Relaxed structures: amorphous SiO2/HfO2 with an oxide layer of 50% B and 50% Ta

Each slab has the added oxide between SiO2 below and HfO2 above. Learned potentials melted, quenched and relaxed it. DFT then relaxed only its middle, for up to 12 steps.

A slab (B4Hf24O112Si24Ta4), relaxed in r2SCAN:
168
Lattice="10.5 0 0 0 10.5 0 0 0 29" pbc="T T F"
O 6.88 1.986 5.184
O 9.453 3.037 5.173
O 0.9 5.006 5.277
O 8.8 5.603 5.398
O 7.811 8.13 5.419
O 8.746 0.333 5.557
O 3.539 5.602 5.575
O 6.226 5.941 5.677
O 4.389 0.881 5.836
Si 8.409 1.913 5.76
Si 9.922 4.499 5.793
O 1.839 7.519 5.788
O 4.967 3.49 5.883
Si 2.026 5.938 6.041
Si 7.684 6.596 6.02
Si 5.539 1.998 6.107
O 10.185 8.838 6.106
O 2.057 10.131 6.088
Si 4.941 5.082 6.193
Si 8.664 9.329 6.167
Si 1.22 8.806 6.53
Si 3.386 0.126 6.878
O 8.416 2.32 7.331
O 10.035 4.465 7.422
O 1.813 5.718 7.642
O 7.998 6.759 7.635
O 3.985 9.291 7.563
O 5.978 1.661 7.652
O 8.048 9.364 7.687
O 4.933 5.23 7.797
O 3.024 1.074 8.121
O 1.68 3.224 8.22
O 1.264 8.725 8.152
Si 0.859 4.606 8.336
O 5.887 7.891 8.346
Si 7.259 2.281 8.446
Si 7.469 8.053 8.487
Si 4.512 8.521 8.865
Si 2.788 2.389 9.033
O 6.744 3.724 8.965
Si 5.269 4.394 9.133
O 4.118 3.267 9.33
O 3.269 7.71 9.517
Si 1.785 8.424 9.626
O 7.763 1.438 9.758
O 0.7 4.857 9.891
O 7.763 8.108 10.045
O 5.033 9.571 10.028
O 10.318 0.841 10.137
O 0.625 7.593 10.349
O 5.388 5.421 10.373
O 2.007 9.809 10.431
O 2.176 1.927 10.456
O 9.298 3.253 10.749
Si 9.04 1.643 10.751
Si 1.265 0.666 10.888
B 4.803 10.492 10.919
Si 10.266 4.464 11.141
O 9.494 5.839 11.436
Si 7.584 7.883 11.637
O 4.597 0.906 11.699
B 5.822 5.593 11.661
Si 10.31 7.223 11.689
O 6.825 6.474 11.955
O 9.108 8.192 12.118
O 8.944 1.193 12.315
O 0.674 4.187 12.426
O 0.988 0.63 12.477
O 6.762 8.978 12.477
O 5.219 4.872 12.668
O 0.914 7.207 12.857
Si 10.184 0.998 13.398
B 7.098 9.494 13.716
O 2.574 3.279 13.798
O 6.651 0.245 13.928
Si 0.989 3.639 13.914
Ta 4.333 3.858 14.012
O 0.035 2.385 14.174
O 5.213 2.298 14.305
O 9.342 6.409 14.441
O 9.911 10.462 14.562
O 2.653 6.604 14.737
Ta 0.742 6.669 14.657
O 7.831 8.84 14.679
Si 5.711 0.915 15.027
O 5.758 7.173 15.044
O 0.812 4.745 15.073
O 4.481 10.417 15.328
Hf 7.674 6.784 15.456
O 4.382 4.715 15.577
O 0.579 8.119 15.892
Hf 4.159 6.778 16.017
Hf 9.314 9.407 16.136
B 3.483 10.015 16.178
O 6.606 1.392 16.254
O 7.295 5.05 16.394
O 3.315 8.681 16.517
O 2.616 0.414 16.712
O 8.553 7.703 16.928
O 8.329 10.459 17.569
O 2.764 6.347 17.688
O 5.37 6.177 17.781
O 0.308 9.924 17.767
O 0.219 3.006 17.887
O 5.465 3.003 17.941
O 2.7 3.075 17.91
Hf 1.477 8.102 17.899
O 0.285 6.415 17.973
O 5.575 10.226 17.952
Hf 1.563 1.368 18.097
O 7.871 2.946 18.06
Ta 6.657 4.573 18.068
Ta 6.81 1.176 18.162
Hf 1.513 4.716 18.33
O 8.154 5.1 19.191
O 3.017 8.407 19.192
O 3.036 1.07 19.429
Hf 4.103 2.98 19.424
Hf 9.392 2.958 19.395
Hf 4.204 6.544 19.399
Hf 9.351 6.729 19.429
Hf 9.393 9.992 19.401
Hf 4.379 9.898 19.465
O 8.314 8.353 19.593
O 8.198 1.16 19.69
O 2.973 4.801 19.723
O 0.272 1.265 19.801
O 0.38 8.266 19.782
O 5.578 1.328 19.874
O 0.204 4.666 19.893
O 5.529 4.735 19.852
O 5.409 8.178 19.945
O 4.387 3 21.531
O 9.637 2.995 21.522
O 4.387 6.5 21.53
O 9.635 6.498 21.523
O 4.389 10.002 21.53
O 9.638 10 21.527
O 1.667 3.001 21.718
O 6.916 3.002 21.724
O 1.667 6.5 21.722
O 6.917 6.503 21.73
O 1.668 9.999 21.721
O 6.918 10.004 21.725
Hf 0.553 1.249 22.003
Hf 5.802 1.253 22.014
Hf 0.554 4.748 22.005
Hf 5.805 4.752 22.015
Hf 0.555 8.249 22.006
Hf 5.805 8.254 22.013
Hf 3.138 2.999 23.113
Hf 8.392 3 23.111
Hf 3.141 6.499 23.114
Hf 8.394 6.5 23.114
Hf 3.14 9.999 23.113
Hf 8.392 10.002 23.113
O 4.438 1.25 23.49
O 1.995 1.252 23.529
O 7.247 1.253 23.538
O 9.69 1.25 23.483
O 1.996 4.749 23.535
O 9.69 4.748 23.479
O 4.439 4.751 23.489
O 7.249 4.751 23.54
O 4.439 8.249 23.486
O 9.691 8.245 23.482
O 1.996 8.251 23.536
O 7.248 8.256 23.54

A slab (B4Hf24O112Si24Ta4), relaxed in r2SCAN:
168
Lattice="10.5 0 0 0 10.5 0 0 0 30" pbc="T T F"
O 8.882 0.385 5.354
O 0.942 1.291 5.447
O 3.593 0.827 5.581
O 0.524 9.231 5.577
O 6.196 0.616 5.666
O 0.556 6.672 5.808
Si 10.387 0.167 5.934
O 7.774 2.646 6.147
O 2.601 3.229 6.089
Si 7.65 1.052 6.2
Si 2.325 1.642 6.19
O 9.667 4.363 6.305
O 2.803 8.039 6.313
Si 1.197 8.036 6.429
O 5.389 7.23 6.496
Si 4.857 0.524 6.565
O 7.023 5.058 6.57
Si 8.195 3.984 6.926
O 4.294 5.002 6.901
Si 0.125 5.529 6.875
Si 5.708 5.776 7.158
Si 4.173 8.086 7.174
Si 2.924 4.26 7.304
O 4.696 9.592 7.266
O 10.269 0.291 7.544
O 1.544 5.079 7.535
O 7.701 0.554 7.752
O 2.305 1.253 7.793
O 4.858 1.587 7.823
O 9.619 6.216 7.969
O 0.794 8.129 8.027
O 8.791 8.791 8.449
O 8.339 3.732 8.523
Si 8.999 10.402 8.454
Si 3.509 1.893 8.7
O 3.242 3.494 8.709
O 5.988 5.991 8.745
O 3.883 7.493 8.667
Si 9.894 7.629 8.705
O 9.084 1.041 9.664
Si 8.471 2.59 9.748
Si 5.037 6.95 9.682
O 3.457 1.389 10.221
O 10.155 7.309 10.229
O 6.01 8.138 10.22
O 6.932 2.5 10.293
O 9.373 3.235 10.978
O 4.315 6.294 10.968
Si 9.654 7.277 11.738
Si 6.638 8.337 11.697
Si 3.694 1.434 11.82
O 8.131 7.742 11.801
Si 6.545 2.676 11.852
O 6.788 9.925 11.963
O 5.038 2.302 12.111
O 9.671 5.757 12.304
O 7.061 4.155 12.384
O 3.794 10.438 12.378
Ta 8.938 4.097 12.628
Si 4.33 6.715 12.562
O 0.192 8.174 12.552
O 7.595 1.776 12.73
O 2.571 2.196 12.729
O 5.73 7.539 12.76
O 9.311 10.341 12.828
Si 7.751 0.177 13.021
O 3.135 7.681 13.035
O 4.31 5.312 13.362
Si 10.308 9.338 13.62
Hf 3.073 9.454 13.905
O 1.144 10.131 14.017
O 9.566 3.749 14.288
Si 2.654 2.35 14.358
B 3.793 4.88 14.548
O 7.359 10.269 14.516
O 3.68 3.525 14.754
O 9.65 8.557 14.869
O 1.194 2.614 15.006
O 4.66 9.322 15.048
O 2.99 0.944 15.134
O 7.494 2.285 15.528
O 3.391 5.774 15.484
O 7.245 4.987 15.698
O 9.766 0.555 15.987
O 10.136 5.991 15.999
Ta 7.886 0.595 16.177
Hf 0.152 4.009 16.176
O 1.538 8.786 16.205
B 4.848 9.893 16.23
Hf 1.201 0.758 16.343
Si 7.494 3.598 16.508
Ta 10.341 7.767 16.5
O 5.849 6.728 16.573
O 5.979 0.024 16.721
B 6.896 5.915 16.665
B 2.858 5.703 16.76
O 1.807 4.89 17.017
O 8.938 3.633 17.238
O 3.92 9.831 17.259
O 6.18 3.368 17.424
O 0.875 2.452 17.49
O 3.408 6.624 17.667
O 9.111 8.473 17.665
O 7.919 0.94 18.034
O 7.479 5.834 17.954
Hf 2.514 8.505 18.108
O 0.913 7.205 18.151
O 1.439 10.364 18.192
O 3.382 3.218 18.361
O 6.64 8.582 18.38
Hf 5.448 6.876 18.555
Hf 5.425 10.111 18.823
Ta 5.08 3.291 18.965
Hf 1.506 3.228 19.312
O 4.267 8.465 19.338
O 5.302 1.475 19.403
O 5.191 5.117 19.445
O 10.33 4.654 19.563
Hf 8.235 8.519 19.635
Hf 8.354 5.152 19.703
Hf 8.479 1.414 19.875
O 10.405 1.92 20.018
Hf 0.898 6.486 20.049
O 9.538 10.059 19.993
Hf 0.98 0.074 20.14
O 2.425 1.546 20.114
O 7.337 3.286 20.061
O 2.322 5.021 20.074
O 9.44 6.928 20.066
O 1.83 8.547 20.105
O 6.9 6.856 20.209
O 7.002 10.241 20.236
O 4.578 3.278 21.149
O 4.481 10.26 21.299
O 4.427 6.795 21.463
O 7.926 1.513 21.85
O 7.979 5.055 21.778
O 7.969 8.537 21.833
Hf 3.5 1.554 21.898
Hf 3.468 5.024 21.864
O 1.952 6.755 21.901
Hf 3.5 8.524 21.861
O 2.028 10.319 21.943
O 2.155 3.276 21.988
Hf 6.447 3.286 22.199
Hf 6.446 6.789 22.199
Hf 6.446 10.287 22.202
O 5.556 1.537 22.824
O 5.558 5.037 22.817
O 5.556 8.537 22.826
O 10.032 3.277 22.855
O 10.031 6.782 22.858
O 10.03 10.281 22.867
Hf 8.968 1.535 23.572
Hf 8.97 5.035 23.559
Hf 8.968 8.535 23.567
O 2.609 1.533 23.745
O 2.611 5.037 23.744
Hf 1.282 3.282 23.792
Hf 1.283 6.783 23.794
O 2.613 8.535 23.755
Hf 1.283 10.281 23.797
O 7.754 3.285 23.918
O 7.752 6.779 23.914
O 7.752 10.281 23.925
O 0.243 1.535 24.641
O 0.243 5.03 24.632
O 0.242 8.529 24.639

A slab (B4Hf24O112Si24Ta4), relaxed in r2SCAN:
168
Lattice="10.5 0 0 0 10.5 0 0 0 29" pbc="T T F"
O 8.595 2.858 5.11
O 0.786 3.398 5.287
O 10.207 0.818 5.375
O 5.875 2.416 5.432
O 2.65 5.409 5.449
O 3.262 2.797 5.585
Si 10.053 2.413 5.713
O 3.583 8.041 5.659
O 1.741 9.798 5.651
O 4.184 0.282 5.871
Si 7.246 3.088 6.012
Si 2.167 3.931 5.99
Si 4.482 1.883 6.116
O 9.866 8.601 6.069
O 5.073 6.066 6.223
Si 3.209 9.513 6.246
Si 0.245 10.005 6.185
O 7.181 4.684 6.294
Si 3.532 6.531 6.263
O 7.477 7.368 6.26
Si 6.567 6.095 6.797
Si 8.673 8.107 7.093
O 10.048 2.59 7.323
O 7.49 2.323 7.421
O 2.063 4.099 7.624
O 4.572 2.184 7.705
O 2.935 6.519 7.783
O 3.147 9.309 7.848
O 0.291 10.341 7.775
O 8.343 9.506 7.888
Si 8.811 2.454 8.343
O 6.499 6.269 8.418
O 8.938 7.068 8.362
Si 2.335 5.307 8.695
Si 9.527 10.202 8.785
O 0.965 8.115 9.134
Si 4.76 2.53 9.234
O 8.698 3.846 9.242
O 5.553 3.916 9.15
O 0.848 5.637 9.224
O 9.041 1.18 9.263
Si 10.336 6.897 9.332
Si 2.289 9.147 9.256
O 3.578 5.152 9.707
Si 5.417 5.479 9.655
O 1.86 0.118 9.887
O 3.258 2.428 9.851
Si 8.192 5.152 10.003
O 5.636 1.485 10.15
O 9.601 9.409 10.176
O 3.301 8.619 10.389
O 9.331 6.162 10.483
O 5.107 6.838 10.48
O 6.82 5.18 10.739
Si 2.497 1.334 10.764
Si 4.11 7.652 11.398
O 1.345 2.214 11.55
Si 5.285 1.076 11.683
O 3.672 0.724 11.755
O 7.883 8.416 11.812
Si 9.386 9.134 11.784
O 0.134 7.883 11.853
O 6.307 10.483 12.249
O 1.039 4.958 12.348
O 2.922 6.947 12.286
O 5.137 8.282 12.485
Si 1.547 3.441 12.606
O 5.481 2.353 12.676
Si 6.608 8.943 12.662
O 3.14 3.574 12.77
Ta 1.145 6.849 12.938
O 9.673 10.132 12.917
Si 4.358 2.998 13.614
O 10.063 6.217 13.988
O 0.952 2.928 14.051
O 6.996 8.67 14.218
O 4.995 4.294 14.327
O 7.462 5.439 14.415
O 1.456 8.088 14.44
O 3.854 2.019 14.81
B 0.494 3.164 15.288
Ta 9.073 5.644 15.376
B 7.548 8.792 15.431
B 1.37 9.072 15.37
O 9.873 3.937 15.53
O 2.247 10.101 15.584
Ta 6.159 4.835 15.664
O 8.659 7.924 15.773
Hf 2.926 1.305 16.334
O 1.166 2.625 16.394
O 0.34 9.036 16.379
O 6.995 9.6 16.361
O 6.198 3.063 16.492
O 5.075 6.068 16.481
O 10.405 6.621 16.565
B 9.824 8.002 16.624
O 7.609 5.357 17.001
O 4.501 0.602 17.777
O 3.662 2.806 17.858
O 1.825 0.84 18.103
O 9.639 8.163 18.098
Hf 6.083 9.623 18.107
O 6.938 0.994 18.19
Ta 5.666 2.469 18.164
O 7.089 7.85 18.199
O 4.595 8.097 18.158
O 9.873 0.957 18.315
O 9.913 4.332 18.27
Hf 5.794 6.363 18.335
Hf 0.513 6.131 18.414
Hf 0.642 2.655 18.532
O 1.95 4.826 18.599
O 1.706 7.736 18.639
Hf 0.609 9.687 18.556
O 5.373 4.38 18.684
O 7.306 2.885 19.484
Hf 3.282 0.912 19.635
Hf 3.527 4.162 19.588
Hf 8.396 1.018 19.657
Hf 8.491 4.449 19.706
Hf 8.39 7.948 19.714
Hf 3.373 8.131 19.712
O 7.37 9.711 19.808
O 7.325 6.077 19.866
O 2.07 2.604 19.972
O 4.283 6.216 20.014
O 2.09 9.771 19.973
O 4.717 2.413 20.138
O 9.92 6.253 20.116
O 4.631 9.76 20.134
O 9.8 2.679 20.189
O 9.877 9.603 20.169
O 3.457 0.909 21.804
O 8.707 0.915 21.798
O 3.453 4.412 21.802
O 8.702 4.414 21.799
O 3.456 7.913 21.805
O 8.705 7.906 21.802
O 0.733 0.908 22
O 5.985 0.909 21.991
O 0.731 4.409 22.004
O 5.98 4.409 21.992
O 0.733 7.903 22.003
O 5.982 7.91 21.993
Hf 4.867 2.658 22.283
Hf 10.118 2.658 22.286
Hf 4.866 6.159 22.282
Hf 10.116 6.156 22.291
Hf 4.866 9.659 22.286
Hf 10.12 9.656 22.285
Hf 2.204 0.906 23.389
Hf 7.454 0.909 23.381
Hf 2.205 4.407 23.39
Hf 7.451 4.408 23.383
Hf 2.204 7.905 23.392
Hf 7.452 7.908 23.384
O 1.056 2.657 23.816
O 3.497 2.658 23.755
O 6.304 2.659 23.809
O 8.745 2.661 23.754
O 1.057 6.156 23.822
O 3.5 6.159 23.758
O 6.304 6.159 23.807
O 8.746 6.158 23.763
O 1.055 9.655 23.814
O 3.498 9.661 23.761
O 6.305 9.659 23.809
O 8.746 9.662 23.752

A slab (B4Hf24O112Si24Ta4), relaxed in r2SCAN:
168
Lattice="10.5 0 0 0 10.5 0 0 0 29" pbc="T T F"
O 2.804 2.815 5.187
O 8.186 3.61 5.168
O 5.684 2.677 5.335
O 4.209 0.537 5.398
O 9.304 6.249 5.425
O 0.268 4.088 5.508
O 7.726 0.898 5.552
O 0.856 7.983 5.61
Si 4.201 2.12 5.76
Si 7.235 2.443 5.843
Si 9.264 4.665 5.842
O 6.186 9.282 5.831
O 3.549 8.567 5.918
O 8.827 8.846 5.851
Si 1.425 3.113 6.079
Si 9.853 7.605 6.161
Si 4.667 9.713 6.219
Si 7.643 9.903 6.244
O 0.707 1.694 6.473
Si 2.077 8.446 6.593
O 1.689 9.894 7.198
O 4.124 2.274 7.366
O 8.797 4.752 7.396
O 7.365 2.613 7.465
O 1.978 3.761 7.464
Si 0.971 0.713 7.755
O 2.145 7.383 7.826
O 10.065 7.369 7.787
O 4.688 10.034 7.807
O 7.71 10.076 7.855
Si 2.926 2.761 8.333
Si 7.881 3.848 8.383
O 10.11 0.345 8.518
O 1.993 1.491 8.763
Si 0.854 7.152 8.791
Si 8.634 10.496 9.104
O 6.657 4.469 9.194
Si 4.503 9.303 9.207
O 4.581 7.807 9.406
O 9.116 3.617 9.468
O 0.23 5.814 9.546
O 3.529 3.528 9.616
O 8.148 1.332 9.857
O 1.28 8.082 10.093
O 8.418 9.318 10.227
O 4.236 10.492 10.231
Si 9.695 4.847 10.358
Si 6.845 4.522 10.826
O 8.249 5.423 11.009
Si 4.086 3.648 11.146
O 5.296 4.758 11.316
Si 7.976 1.718 11.43
O 7.143 3.079 11.481
O 0.159 4.211 11.52
O 4.63 2.181 11.58
Si 1.825 7.767 11.615
O 6.173 8.525 11.63
Si 7.581 9.347 11.644
Si 4.014 0.704 11.683
O 1.91 6.188 11.822
O 3.326 8.317 11.938
O 7.248 0.395 12.018
O 2.45 0.722 12.056
O 2.848 3.929 12.132
O 9.294 1.965 12.323
Si 1.492 4.761 12.37
Si 4.801 8.705 12.538
O 0.674 8.211 12.658
O 8.553 8.755 12.789
O 4.736 10.306 12.807
B 1.969 0.998 13.319
O 1.25 2.116 13.459
Si 9.974 8.76 13.581
Ta 10.098 3.033 13.69
O 0.81 4.586 13.825
O 5.125 7.96 13.916
O 8.529 4.106 14.082
O 10.498 10.203 14.055
O 2.23 0.209 14.431
O 7.458 6.549 14.892
O 9.574 7.975 14.949
B 1.089 10.136 14.953
B 4.762 8.038 15.24
O 9.835 2.058 15.319
O 8.015 10.207 15.528
O 3.566 7.504 15.578
Ta 7.714 4.793 15.684
Ta 7.813 8.248 15.662
O 7.278 2.695 15.971
O 5.72 8.616 16.065
O 0.984 9.49 16.11
O 6.018 5.193 16.41
O 1.726 6.232 16.419
Ta 8.453 1.354 16.453
B 2.604 7.256 16.518
O 9.126 5.172 16.826
O 7.809 7.992 17.476
O 2.528 8.034 17.668
Hf 0.481 5.563 17.813
O 9.737 0.269 17.922
O 7.131 0.549 17.888
O 9.177 2.707 17.881
O 1.353 3.723 18.043
O 4.619 0.316 18.119
O 1.839 0.491 18.091
Hf 0.78 9.209 18.102
O 4.331 3.683 18.198
O 10.252 7.421 18.196
Hf 5.803 9.142 18.243
O 4.939 7.301 18.282
O 6.86 3.732 18.366
Hf 5.645 5.364 18.356
Hf 0.568 1.971 18.514
Hf 5.754 2.057 18.576
O 2.012 5.808 19.293
O 7.276 5.894 19.453
Hf 8.643 7.372 19.495
Hf 3.176 0.332 19.624
Hf 8.423 0.269 19.617
Hf 8.421 3.723 19.569
Hf 2.932 3.94 19.59
Hf 3.281 7.419 19.566
O 7.26 9.055 19.661
O 9.771 5.378 19.809
O 2.019 9.075 19.803
O 7.237 1.948 20
O 2.014 2.126 19.958
O 4.574 9.128 20.01
O 9.797 9.169 20.018
O 4.53 1.982 20.12
O 9.817 2.02 20.122
O 4.408 5.516 20.078
O 3.384 0.315 21.71
O 8.635 0.309 21.71
O 3.38 3.804 21.706
O 8.631 3.812 21.709
O 3.386 7.31 21.705
O 8.634 7.309 21.711
O 0.661 0.309 21.908
O 5.913 0.31 21.901
O 0.659 3.81 21.906
O 5.909 3.807 21.903
O 0.661 7.308 21.899
O 5.912 7.31 21.907
Hf 4.794 2.058 22.194
Hf 10.047 2.058 22.194
Hf 4.798 5.558 22.189
Hf 10.045 5.559 22.194
Hf 4.799 9.06 22.191
Hf 10.047 9.058 22.194
Hf 2.133 0.308 23.295
Hf 7.382 0.309 23.293
Hf 2.132 3.808 23.293
Hf 7.38 3.808 23.294
Hf 2.133 7.307 23.289
Hf 7.384 7.308 23.297
O 0.984 2.059 23.721
O 3.426 2.06 23.669
O 6.233 2.058 23.72
O 8.674 2.061 23.665
O 0.986 5.561 23.719
O 3.427 5.558 23.659
O 6.235 5.558 23.718
O 8.677 5.56 23.669
O 0.986 9.056 23.72
O 3.427 9.06 23.661
O 6.236 9.062 23.721
O 8.677 9.058 23.667

A slab (B4Hf24O112Si24Ta4), relaxed in r2SCAN:
168
Lattice="10.5 0 0 0 10.5 0 0 0 29" pbc="T T F"
O 7.322 1.73 5.231
O 6.641 9.567 5.31
O 9.236 10.458 5.339
O 7.77 4.581 5.548
O 7.495 7.1 5.496
O 0.609 8.67 5.455
O 1.306 0.767 5.699
Si 7.697 0.242 5.783
O 10.034 6.24 5.762
O 4.83 7.526 5.898
O 2.22 6.694 5.956
Si 6.352 8.117 6.042
Si 0.179 10.134 5.994
Si 7.357 3.101 6.137
Si 8.454 5.959 6.138
O 3.028 2.708 6.169
O 4.219 4.967 6.258
Si 0.727 7.261 6.256
Si 3.73 6.478 6.522
O 5.844 3.1 6.754
Si 1.938 1.7 6.871
Si 4.263 3.494 6.925
O 8.655 2.882 7.066
O 7.672 0.173 7.417
O 6.643 8.289 7.625
O 0.143 10.117 7.624
O 0.671 2.4 7.672
O 8.443 6.073 7.772
O 0.541 7.594 7.856
O 2.887 0.908 7.957
O 3.634 6.554 8.12
Si 9.725 2.888 8.253
Si 7.491 9.409 8.426
O 3.903 3.24 8.518
Si 0.024 8.908 8.704
O 10.012 4.357 8.888
O 8.909 8.832 8.973
Si 3.443 1.84 9.182
Si 8.985 5.585 9.246
O 9.066 1.97 9.426
Si 3.577 6.567 9.715
O 6.569 9.781 9.667
O 4.773 1.238 9.838
O 2.076 6.005 9.799
O 0.82 9.047 10.077
O 2.191 2.167 10.158
O 10.009 6.403 10.222
O 7.729 5.379 10.29
O 4.538 5.493 10.442
O 3.878 7.98 10.478
Si 5.889 0.375 10.613
Si 0.915 5.892 10.871
Si 8.596 1.929 10.978
O 7.127 1.268 11.163
O 1.016 4.371 11.444
Si 2.008 3.055 11.502
O 8.556 3.404 11.632
Si 1.124 8.669 11.621
O 5.064 10.079 11.738
O 9.817 1.222 11.77
Si 7.545 4.642 11.759
Si 4.569 4.665 11.829
O 3.515 3.454 11.883
O 6.053 4.054 11.905
O 1.259 7.074 11.934
Si 3.978 8.884 11.859
O 2.458 9.472 12.035
O 1.359 2.101 12.624
O 10.385 9.098 12.575
B 0 1.892 12.759
O 4.223 5.56 13.111
O 7.827 5.437 13.166
O 4.377 8.158 13.216
O 9.896 2.337 13.873
O 8.449 10.219 14.008
B 7.291 5.618 14.442
Ta 9.978 9.087 14.389
Ta 4.34 6.741 14.587
O 6.289 6.505 14.672
O 2.308 7.017 14.731
O 10.156 7.27 14.808
O 1.03 9.865 15.068
O 3.374 0.11 15.273
O 5.727 10.289 15.255
B 2.023 0.329 15.355
O 7.8 4.884 15.531
B 4.444 9.754 15.466
Ta 7.566 0.023 15.666
O 1.573 1.568 15.662
Hf 0.034 2.762 15.676
O 0.736 4.654 15.706
O 3.975 5.421 15.865
Ta 1.037 6.466 15.917
O 4.276 8.465 15.918
O 8.641 8.937 16.022
O 8.67 1.559 16.073
Si 7.42 4.909 17.142
O 3.536 3.072 17.539
O 2.284 6.77 17.464
O 10.35 7.075 17.541
O 5.889 4.513 17.606
O 7.4 10.409 17.63
O 0.007 2.719 17.705
Hf 3.797 5.05 17.828
O 7.678 6.43 17.752
O 2.227 10.149 17.827
O 8.043 3.57 17.899
O 4.765 10.232 17.884
O 4.808 6.874 18.08
Hf 8.827 8.386 18.067
Hf 3.577 8.488 18.146
O 9.896 10.219 18.053
Hf 8.791 1.553 18.232
Hf 3.438 1.306 18.265
O 2.071 4.883 19.083
Hf 0.886 6.635 19.322
O 7.277 8.491 19.372
Hf 0.887 10.156 19.388
Hf 6.106 10.285 19.384
O 7.237 1.587 19.517
Hf 0.821 3.33 19.457
Hf 6.374 3.52 19.485
Hf 6.258 6.676 19.451
O 1.951 1.535 19.559
O 2.045 8.349 19.554
O 4.729 1.47 19.806
O 4.746 4.903 19.818
O 9.995 8.36 19.798
O 9.952 1.553 19.906
O 10.178 5.002 19.867
O 4.751 8.633 19.875
O 7.327 5.072 20.014
O 0.649 3.244 21.516
O 5.898 3.249 21.51
O 5.899 6.746 21.508
O 0.651 6.75 21.515
O 0.651 10.246 21.52
O 5.9 10.247 21.509
O 3.369 3.247 21.701
O 8.623 3.249 21.709
O 3.373 6.748 21.709
O 8.622 6.75 21.704
O 8.625 10.247 21.71
O 3.372 10.25 21.702
Hf 4.489 1.499 21.989
Hf 9.74 1.498 22.001
Hf 4.486 4.997 21.991
Hf 9.736 5.001 21.995
Hf 4.489 8.499 21.989
Hf 9.741 8.498 22
Hf 1.902 3.246 23.099
Hf 7.15 3.247 23.096
Hf 1.902 6.747 23.1
Hf 7.149 6.747 23.094
Hf 1.907 10.247 23.101
Hf 7.152 10.246 23.096
O 0.608 1.499 23.477
O 3.052 1.498 23.518
O 5.856 1.5 23.463
O 8.297 1.497 23.522
O 0.605 5.002 23.468
O 3.047 4.994 23.52
O 5.852 4.998 23.466
O 8.295 5 23.519
O 0.61 8.497 23.475
O 3.053 8.501 23.519
O 5.857 8.499 23.463
O 8.299 8.495 23.522
